Relaxed structures: C2/m SrBi2O4(100) on Pnma YAlO3(001)

3 cells of SrBi2O4(100) on 2 of YAlO3(001), with [011] along [010]; the film is strained by +0.8% and −1.3% in the plane and +0.4% along its normal. The learned potential PET-MAD placed the film on the substrate, for up to three pairs of terminations. DFT then relaxed up to 6 Å on each side of the interface, with the rest of the substrate held and the rest of the film rigid, and the same atoms of each slab alone.

The interface (28 Al, 24 Bi, 132 O, 12 Sr and 28 Y atoms), relaxed in r2SCAN+rVV10:
224
Lattice="0 7.3587 0 -10.6164 0 0 0 0 50.4" pbc="T T F"
O -8.899 0.129 7.216
O -3.591 0.129 7.216
O -8.899 3.551 7.213
O -3.59 3.551 7.213
O -10.599 5.519 7.755
O -5.291 5.519 7.755
Y -8.189 5.521 8.021
Y -2.881 5.521 8.021
Y -7.851 1.843 8.051
Y -2.543 1.843 8.051
O -5.518 1.84 8.248
O -0.21 1.84 8.248
Al -10.458 3.725 8.178
Al -5.15 3.725 8.178
Al -10.459 7.313 8.179
Al -5.151 7.313 8.179
O -6.829 3.954 9.14
O -1.521 3.954 9.14
O -6.828 7.083 9.142
O -1.52 7.083 9.142
O -9.535 3.957 9.731
O -4.227 3.957 9.731
O -9.534 7.078 9.73
O -4.226 7.078 9.73
O -8.104 1.839 10.263
O -2.796 1.839 10.263
Y -5.6 5.519 10.609
Y -0.292 5.519 10.609
Al -7.952 0.001 10.695
Al -2.644 0.001 10.695
Y -10.363 1.84 10.749
Y -5.055 1.84 10.749
Al -7.952 3.677 10.695
Al -2.644 3.677 10.695
O -7.826 5.518 11.12
O -2.518 5.518 11.12
O -6.411 0.337 11.767
O -1.103 0.337 11.767
O -6.411 3.342 11.767
O -1.103 3.342 11.767
O -9.051 0.328 12.238
O -3.743 0.328 12.238
O -9.051 3.351 12.237
O -3.743 3.351 12.237
O -10.505 5.519 12.852
O -5.197 5.519 12.852
Y -7.686 1.84 13.221
Y -2.378 1.84 13.221
Al -5.308 0 13.282
Al 0 0 13.282
Al -5.308 3.679 13.282
Al 0 3.679 13.282
Y -8.239 5.519 13.343
Y -2.93 5.519 13.343
O -5.419 1.84 13.711
O -0.111 1.84 13.711
O -6.864 4.001 14.348
O -1.556 4.001 14.348
O -6.864 7.037 14.348
O -1.556 7.037 14.348
O -9.518 4.001 14.799
O -4.21 4.001 14.799
O -9.518 7.037 14.799
O -4.21 7.037 14.799
O -8.073 1.84 15.436
O -2.765 1.84 15.436
Y -5.585 5.519 15.805
Y -0.276 5.519 15.805
Al -7.962 0 15.866
Al -2.654 0 15.866
Y -10.34 1.84 15.927
Y -5.032 1.84 15.927
Al -7.962 3.679 15.866
Al -2.654 3.679 15.866
O -7.851 5.519 16.295
O -2.543 5.519 16.295
O -6.406 0.322 16.932
O -1.098 0.322 16.932
O -6.406 3.357 16.932
O -1.098 3.357 16.932
O -9.06 0.322 17.384
O -3.752 0.322 17.384
O -9.06 3.357 17.384
O -3.752 3.357 17.384
O -10.505 5.519 18.02
O -5.197 5.519 18.02
Al -5.308 0 18.45
Al 0 0 18.45
Y -7.686 1.84 18.389
Y -2.378 1.84 18.389
Al -5.308 3.679 18.45
Al 0 3.679 18.45
Y -8.239 5.519 18.511
Y -2.93 5.519 18.511
O -5.419 1.84 18.879
O -0.111 1.84 18.879
O -6.866 4.02 19.526
O -1.582 3.992 19.463
O -6.868 7.022 19.523
O -1.554 7.053 19.505
O -9.502 4.031 19.969
O -4.227 3.98 19.971
O -9.508 7.025 19.979
O -4.221 7.048 19.98
O -8.1 1.844 20.643
O -2.772 1.826 20.599
Al -2.632 0.016 21.041
Al -8 3.702 21.049
Al -2.654 3.653 21.015
Y -5.569 5.516 20.964
Y -0.271 5.517 20.991
Y -10.37 1.751 21.146
Y -4.982 1.853 21.069
Al -7.975 7.345 21.051
O -2.567 5.511 21.361
O -7.809 5.523 21.546
O -1.088 3.393 21.934
O -6.37 0.342 22.026
O -6.392 3.351 22.037
O -1.086 0.193 22.097
O -9.06 0.298 22.603
O -3.756 0.285 22.608
O -9.112 3.357 22.62
O -3.765 3.405 22.584
O -10.584 5.426 23.288
O -5.034 5.537 23.442
Al -5.394 0.051 23.521
Y -7.633 1.882 23.496
Al -0.21 3.59 23.471
Al -5.421 3.688 23.546
Y -2.724 5.544 23.527
Y -8.235 5.631 23.813
Al -0.112 7.351 23.793
Y -2.607 1.783 23.994
O -0.174 1.86 24.042
O -5.186 1.875 24.075
O -1.768 3.845 24.507
O -6.965 3.875 24.542
O -1.796 7.163 24.639
O -6.872 7.257 24.551
O -9.622 6.834 25.21
Bi -8.718 1.02 26.429
O -2.763 1.709 26.565
Bi -1.654 3.609 26.887
Bi -5.545 6.284 26.89
O -3.725 4.288 27.009
Bi -1.639 7.304 27.241
Bi -5.151 2.672 27.265
O -10.579 1.201 27.42
O -7.588 6.923 27.453
Bi -8.569 4.382 27.567
O -6.41 4.468 27.598
O -8.267 2.429 28.367
O -4.906 6.778 28.759
O -1.32 4.161 28.905
O -1.713 0.208 29.298
O -4.946 2.64 29.275
O -8.705 5.089 29.444
Sr -0.212 2.103 29.945
Sr -3.663 4.644 29.898
Sr -7.233 6.968 29.983
Sr -3.789 0.801 30.508
Sr -7.257 3.221 30.547
Sr -0.278 5.69 30.547
O -9.422 0.336 31.102
O -2.386 2.755 31.137
O -5.903 5.19 31.121
O -6.145 1.159 31.666
O -9.684 3.612 31.666
O -2.607 6.065 31.666
Bi -9.426 0.379 33.133
Bi -2.349 2.832 33.133
Bi -5.887 5.285 33.133
O -3.589 1.048 33.287
O -0.976 1.034 33.294
O -7.128 3.501 33.287
O -4.515 3.487 33.294
O -8.053 5.94 33.294
O -0.05 5.954 33.287
Bi -5.733 1.737 33.582
Bi -9.272 4.19 33.582
Bi -2.194 6.643 33.582
Bi -0.378 1.865 36.482
Bi -3.917 4.318 36.482
Bi -7.456 6.771 36.482
O -9.602 0.1 36.777
O -1.598 0.114 36.767
O -5.137 2.566 36.767
O -2.525 2.553 36.777
O -8.676 5.019 36.767
O -6.063 5.005 36.777
Bi -3.762 0.769 36.931
Bi -7.301 3.222 36.931
Bi -0.223 5.675 36.931
O -10.581 2.441 38.397
O -3.503 4.893 38.397
O -7.042 7.346 38.397
O -3.73 0.851 38.945
O -7.269 3.304 38.945
O -0.191 5.757 38.945
Sr -9.408 0.355 39.566
Sr -2.33 2.808 39.566
Sr -5.869 5.261 39.566
Sr -5.947 1.455 40.102
Sr -9.486 3.908 40.102
Sr -2.409 6.361 40.102
O -1.005 0.965 40.718
O -4.543 3.418 40.718
O -8.082 5.871 40.718
O -8.321 1.816 41.266
O -1.244 4.268 41.266
O -4.782 6.721 41.266
Bi -0.987 1.022 42.731
Bi -4.526 3.475 42.731
Bi -8.065 5.928 42.731
O -3.153 1.678 42.826
O -6.692 4.131 42.826
O -10.23 6.584 42.826
O -5.764 1.7 42.857
O -9.303 4.153 42.857
O -2.226 6.606 42.857
Bi -7.906 2.401 43.164
Bi -0.828 4.854 43.164
Bi -4.367 7.307 43.164

The strained slab of C2/m SrBi2O4(100) alone (24 Bi, 48 O and 12 Sr atoms), relaxed in r2SCAN+rVV10:
84
Lattice="0 7.3587 0 -10.6164 0 0 0 0 30.24" pbc="T T F"
Bi -8.851 1.209 6.975
Bi -1.774 3.661 6.975
Bi -5.313 6.114 6.975
O -2.979 1.94 7.341
O -0.365 1.922 7.311
O -6.518 4.393 7.34
O -3.904 4.375 7.311
O -10.056 6.846 7.34
O -7.443 6.828 7.311
Bi -1.608 0.146 7.449
Bi -5.147 2.599 7.449
Bi -8.685 5.052 7.449
O -8.411 1.835 8.854
O -1.333 4.287 8.854
O -4.872 6.74 8.854
O -1.582 0.219 9.454
O -5.121 2.672 9.454
O -8.659 5.125 9.454
Sr -0.174 2.187 10.042
Sr -3.713 4.64 10.042
Sr -7.252 7.093 10.042
Sr -3.791 0.832 10.597
Sr -7.33 3.285 10.597
Sr -0.253 5.738 10.597
O -9.466 0.344 11.209
O -2.388 2.797 11.209
O -5.927 5.25 11.209
O -6.162 1.2 11.751
O -9.7 3.653 11.751
O -2.623 6.106 11.751
Bi -9.442 0.419 13.219
Bi -2.365 2.872 13.219
Bi -5.904 5.325 13.219
O -3.605 1.089 13.373
O -0.992 1.074 13.38
O -7.144 3.542 13.373
O -4.531 3.527 13.38
O -8.07 5.98 13.38
O -0.066 5.994 13.373
Bi -5.749 1.777 13.668
Bi -9.288 4.23 13.668
Bi -2.211 6.683 13.668
Bi -0.394 1.905 16.568
Bi -3.933 4.358 16.568
Bi -7.472 6.811 16.568
O -9.618 0.14 16.863
O -1.614 0.154 16.853
O -5.153 2.607 16.853
O -2.541 2.593 16.863
O -6.08 5.046 16.863
O -8.692 5.06 16.853
Bi -3.778 0.81 17.016
Bi -7.317 3.263 17.016
Bi -0.239 5.716 17.016
O -7.058 0.028 18.483
O -10.597 2.481 18.483
O -3.519 4.934 18.483
O -3.746 0.891 19.031
O -7.285 3.344 19.031
O -0.207 5.797 19.031
Sr -9.424 0.395 19.652
Sr -2.346 2.848 19.652
Sr -5.885 5.301 19.652
Sr -5.964 1.495 20.188
Sr -9.502 3.948 20.188
Sr -2.425 6.401 20.188
O -1.021 1.006 20.804
O -4.56 3.459 20.804
O -8.098 5.911 20.804
O -8.337 1.856 21.352
O -1.26 4.309 21.352
O -4.799 6.762 21.352
Bi -1.004 1.063 22.817
Bi -4.542 3.516 22.817
Bi -8.081 5.969 22.817
O -5.781 1.74 22.943
O -3.169 1.718 22.912
O -9.319 4.193 22.943
O -6.708 4.171 22.912
O -10.247 6.624 22.912
O -2.242 6.646 22.943
Bi -7.922 2.442 23.25
Bi -0.844 4.895 23.25
Bi -4.383 7.347 23.25

The interface (28 Al, 24 Bi, 132 O, 12 Sr and 28 Y atoms), relaxed in r2SCAN+rVV10:
224
Lattice="0 7.3587 0 -10.6164 0 0 0 0 50.4" pbc="T T F"
O -7.224 0.106 7.048
O -1.916 0.106 7.048
O -8.912 3.605 7.137
O -3.604 3.605 7.137
O -10.472 5.619 7.649
O -5.163 5.619 7.649
Y -7.856 1.975 8.034
Y -2.548 1.975 8.034
Y -8.159 5.644 7.976
Y -2.851 5.644 7.976
Al -10.424 3.791 8.12
Al -5.116 3.791 8.12
Al -5.666 7.308 8.077
Al -0.358 7.308 8.077
O -5.422 1.831 8.242
O -0.114 1.831 8.242
O -6.816 3.99 9.006
O -1.508 3.99 9.006
O -6.749 6.945 9.431
O -1.44 6.945 9.431
O -9.423 7.127 9.462
O -4.115 7.127 9.462
O -9.529 3.94 9.702
O -4.221 3.94 9.702
O -8.046 1.857 10.263
O -2.738 1.857 10.263
Y -5.52 5.529 10.638
Y -0.212 5.529 10.638
Y -10.365 1.824 10.69
Y -5.057 1.824 10.69
Al -7.955 3.687 10.704
Al -2.647 3.687 10.704
Al -7.955 7.352 10.709
Al -2.647 7.352 10.709
O -7.866 5.495 11.152
O -2.558 5.495 11.152
O -6.384 3.365 11.731
O -1.076 3.365 11.731
O -6.432 0.361 11.829
O -1.124 0.361 11.829
O -9.096 0.319 12.174
O -3.788 0.319 12.174
O -9.049 3.343 12.238
O -3.74 3.343 12.238
O -10.505 5.519 12.856
O -5.197 5.519 12.856
Y -7.686 1.84 13.224
Y -2.378 1.84 13.224
Al -5.308 0 13.285
Al 0 0 13.285
Al -5.308 3.679 13.285
Al 0 3.679 13.285
Y -8.239 5.519 13.346
Y -2.93 5.519 13.346
O -5.419 1.84 13.715
O -0.111 1.84 13.715
O -6.864 4.001 14.352
O -1.556 4.001 14.352
O -6.864 7.037 14.352
O -1.556 7.037 14.352
O -9.518 4.001 14.803
O -4.21 4.001 14.803
O -9.518 7.037 14.803
O -4.21 7.037 14.803
O -8.073 1.84 15.44
O -2.765 1.84 15.44
Y -5.585 5.519 15.809
Y -0.276 5.519 15.809
Al -7.962 0 15.869
Al -2.654 0 15.869
Y -10.34 1.84 15.93
Y -5.032 1.84 15.93
Al -7.962 3.679 15.869
Al -2.654 3.679 15.869
O -7.851 5.519 16.299
O -2.543 5.519 16.299
O -6.406 0.322 16.936
O -1.098 0.322 16.936
O -6.406 3.357 16.936
O -1.098 3.357 16.936
O -9.06 0.322 17.387
O -3.752 0.322 17.387
O -9.06 3.357 17.387
O -3.752 3.357 17.387
O -10.505 5.519 18.024
O -5.197 5.519 18.024
Y -7.686 1.84 18.392
Y -2.378 1.84 18.392
Al -5.308 0 18.453
Al 0 0 18.453
Al -5.308 3.679 18.453
Al 0 3.679 18.453
Y -8.239 5.519 18.514
Y -2.93 5.519 18.514
O -5.419 1.84 18.883
O -0.111 1.84 18.883
O -6.861 4.028 19.513
O -1.566 4.014 19.495
O -1.548 7.046 19.538
O -6.841 7.035 19.564
O -9.496 7.002 19.921
O -9.525 3.993 20.01
O -4.233 3.967 20.042
O -4.209 7.032 19.952
O -8.069 1.869 20.581
O -2.726 1.872 20.603
Al -7.974 0.016 21.021
Al -7.959 3.663 21.01
Al -2.627 3.668 21.031
Y -5.567 5.535 21.036
Al -2.62 0.028 21.074
Y -10.44 1.815 21.087
Y -5.039 1.804 21.098
Y -0.267 5.538 21.05
O -7.884 5.494 21.5
O -2.611 5.494 21.463
O -1.073 3.47 22.019
O -1.067 0.124 22.145
O -6.409 3.36 22.051
O -6.461 0.261 22.24
O -9.142 0.469 22.322
O -3.782 0.434 22.396
O -9.142 3.329 22.805
O -3.794 3.405 22.904
O -5.297 5.533 23.414
O -10.505 5.539 23.473
Al -4.987 0.008 23.617
Al -10.318 0.056 23.595
Al -0.233 3.5 23.607
Al -5.514 3.607 23.616
Y -7.726 1.708 23.698
Y -8.128 5.354 23.707
Y -2.733 5.407 23.684
O -5.428 1.709 24.14
O -0.337 1.674 24.131
Y -2.755 1.854 24.353
O -7.001 3.754 24.621
O -1.62 3.856 24.676
O -8.717 7.253 24.662
O -3.552 7.1 24.79
O -3.247 2.3 26.518
Bi -4.529 4.142 26.934
Bi -8.03 1.677 27.112
Bi -0.931 6.592 27.063
Bi -1.075 3.105 27.418
O -2.41 4.792 27.417
O -10.35 4.855 27.385
Bi -4.652 0.578 27.488
O -5.811 2.415 27.461
Bi -8.185 5.568 27.541
O -6.806 7.342 27.507
O -9.457 7.333 27.56
O -4.917 4.754 28.846
O -1.422 7.175 28.93
O -8.443 2.335 28.973
O -4.581 0.765 29.51
O -1.209 3.11 29.452
O -8.196 5.579 29.547
Sr -6.058 2.671 30.116
Sr -2.547 5.101 30.086
Sr -9.604 0.197 30.156
Sr -5.97 6.229 30.65
Sr -2.442 1.297 30.697
Sr -9.561 3.756 30.668
O -7.382 0.809 31.278
O -3.863 3.286 31.279
O -0.334 5.722 31.277
O -0.089 1.681 31.822
O -7.167 4.134 31.822
O -3.628 6.586 31.822
Bi -7.425 0.9 33.289
Bi -3.886 3.353 33.289
Bi -0.347 5.806 33.289
O -5.259 1.555 33.45
O -2.646 1.569 33.443
O -9.724 4.022 33.443
O -1.72 4.008 33.45
O -8.798 6.461 33.45
O -6.185 6.475 33.443
Bi -0.502 2.258 33.738
Bi -7.579 4.711 33.738
Bi -4.04 7.164 33.738
Bi -5.857 2.386 36.638
Bi -2.318 4.839 36.638
Bi -9.395 7.292 36.638
O -7.249 0.621 36.934
O -4.637 0.635 36.923
O -3.71 3.074 36.934
O -1.098 3.088 36.923
O -8.176 5.54 36.923
O -0.171 5.527 36.934
Bi -2.473 1.291 37.087
Bi -9.55 3.743 37.087
Bi -6.012 6.196 37.087
O -9.809 0.509 38.553
O -6.271 2.962 38.553
O -2.732 5.414 38.553
O -2.505 1.372 39.101
O -9.582 3.825 39.101
O -6.044 6.278 39.101
Sr -7.443 0.876 39.722
Sr -3.905 3.329 39.722
Sr -0.366 5.782 39.722
Sr -0.287 1.976 40.258
Sr -7.365 4.429 40.258
Sr -3.826 6.882 40.258
O -5.23 1.486 40.874
O -1.691 3.939 40.874
O -8.769 6.392 40.874
O -8.53 2.337 41.422
O -4.991 4.789 41.422
O -1.452 7.242 41.422
Bi -5.247 1.544 42.887
Bi -1.709 3.997 42.887
Bi -8.786 6.449 42.887
O -3.082 2.199 42.983
O -0.47 2.221 43.013
O -10.159 4.652 42.983
O -7.548 4.674 43.013
O -6.621 7.105 42.983
O -4.009 7.127 43.013
Bi -1.868 0.469 43.321
Bi -8.946 2.922 43.321
Bi -5.407 5.375 43.321
